Relaxed surfaces of BiFe3Ta3Sb2 (P3m1)

Miller indices refer to the conventional cell with roughly a = 4.2 Å, c = 10.3 Å. A slab's termination, or an adsorbate's site, needn't be the most stable one. Unless it was free, the lattice is the bulk crystal's, which may come from another functional.

A (0001) slab (2 Bi, 6 Fe, 4 Sb and 6 Ta atoms), relaxed in PBEsol with the first 10 atoms held:
18
Lattice="4.1856 0 0 -2.0928 3.6249 0 0 0 33.7188" pbc="T T F"
Fe 2.093 1.208 11.679
Sb 0 2.417 12.527
Ta 2.093 1.208 14.209
Fe 0 2.417 15.062
Bi 0 0 15.98
Ta 0 2.417 17.739
Fe 0 0 18.6
Sb 2.093 1.208 19.426
Ta 0 0 21.127
Fe 2.093 1.208 21.968
Ta 0 2.417 7.526
Fe 0 0 8.307
Sb 2.093 1.208 9.122
Ta 0 0 10.845
Sb 0 2.417 22.811
Ta 2.093 1.208 24.508
Fe 0 2.417 25.327
Bi 0 0 26.266

A (11-20) slab (5 Bi, 15 Fe, 10 Sb and 15 Ta atoms), relaxed in PBEsol:
45
Lattice="7.2497 0 0 0 10.2886 0 0 0 23.2713" pbc="T T F"
Bi 3.531 10.235 7.115
Sb 1.139 3.392 7.294
Sb 5.974 6.788 7.286
Ta 6.024 1.741 7.589
Fe 3.663 2.637 7.604
Ta 3.614 5.14 7.594
Fe 1.233 6.007 7.604
Ta 1.18 8.508 7.577
Fe 6.082 9.415 7.558
Ta 2.474 1.78 9.468
Fe 7.221 2.603 9.532
Ta 0.036 5.175 9.499
Fe 4.807 5.98 9.528
Ta 4.878 8.563 9.457
Fe 2.415 9.363 9.474
Bi 0.049 0.031 9.602
Sb 4.868 3.474 9.6
Sb 2.451 6.865 9.594
Ta 6.029 1.755 11.636
Fe 3.635 2.618 11.636
Sb 1.21 3.434 11.636
Ta 3.615 5.143 11.636
Fe 1.213 6.004 11.636
Sb 6.027 6.844 11.636
Ta 1.202 8.511 11.636
Fe 6.049 9.376 11.636
Bi 3.614 10.276 11.636
Bi 0.049 0.031 13.669
Fe 7.221 2.603 13.74
Sb 4.868 3.474 13.671
Fe 4.807 5.98 13.744
Sb 2.451 6.865 13.677
Ta 2.474 1.78 13.804
Ta 0.036 5.175 13.772
Ta 4.878 8.563 13.815
Fe 2.415 9.363 13.797
Ta 6.024 1.741 15.682
Fe 3.663 2.637 15.668
Ta 3.614 5.14 15.677
Fe 1.233 6.007 15.667
Ta 1.18 8.508 15.694
Fe 6.082 9.415 15.713
Sb 1.139 3.392 15.977
Sb 5.974 6.788 15.986
Bi 3.531 10.235 16.156

A (10-11) slab (3 Bi, 9 Fe, 6 Sb and 9 Ta atoms), relaxed in PBEsol with the first 9 atoms held:
27
Lattice="4.1856 0 0 2.0928 10.9085 0 0 0 23.4695" pbc="T T F"
Sb 2.093 1.244 10.882
Sb 4.186 4.843 10.869
Bi 2.093 8.501 10.877
Fe 4.186 0.064 11.747
Fe 2.093 3.641 11.727
Fe 4.186 7.234 11.711
Ta 4.186 2.447 12.587
Ta 2.093 6.028 12.567
Ta 4.186 9.758 12.601
Bi 4.186 9.717 7.402
Sb 2.093 6.05 7.549
Sb 4.186 2.444 7.573
Fe 4.186 4.851 8.345
Fe 2.093 8.459 8.293
Fe 2.093 1.254 8.358
Ta 4.186 0.03 9.148
Ta 4.186 7.261 9.129
Ta 2.093 3.65 9.16
Sb 4.186 0.041 14.312
Sb 2.093 3.643 14.305
Bi 4.186 7.287 14.323
Fe 4.186 2.44 15.133
Fe 2.093 6.015 15.19
Fe 4.186 9.776 15.152
Ta 2.093 1.245 15.929
Ta 4.186 4.81 15.95
Ta 2.093 8.563 15.946

A (10-12) slab (4 Bi, 12 Fe, 8 Sb and 12 Ta atoms), relaxed in PBEsol with the first 14 atoms held:
36
Lattice="4.1856 0 0 0 12.5863 0 0 0 26.7107" pbc="T T F"
Sb 0 2.805 11.378
Ta 2.093 9.153 11.416
Fe 2.093 1.416 11.877
Ta 0 0.033 12.381
Bi 2.093 6.324 12.379
Fe 0 4.878 12.838
Ta 2.093 3.484 13.334
Sb 0 9.837 13.376
Fe 2.093 8.466 13.888
Sb 2.093 0.717 14.341
Ta 0 7.065 14.38
Fe 0 11.914 14.84
Bi 0 4.236 15.342
Ta 2.093 10.531 15.344
Sb 0 1.33 7.519
Fe 2.093 0 8.111
Sb 2.093 4.848 8.537
Ta 0 11.241 8.603
Fe 0 3.461 8.94
Bi 0 8.429 9.187
Ta 2.093 2.07 9.411
Fe 2.093 6.977 9.903
Ta 0 5.629 10.348
Sb 2.093 11.909 10.487
Fe 0 10.57 10.922
Fe 2.093 2.821 15.879
Sb 2.093 7.714 16.34
Ta 0 1.385 16.386
Fe 0 6.389 16.845
Ta 2.093 4.951 17.302
Sb 0 11.126 17.251
Fe 2.093 9.797 17.77
Ta 0 8.402 18.236
Bi 2.093 2.3 18.579
Fe 0 0.546 18.667
Ta 2.093 11.859 19.102
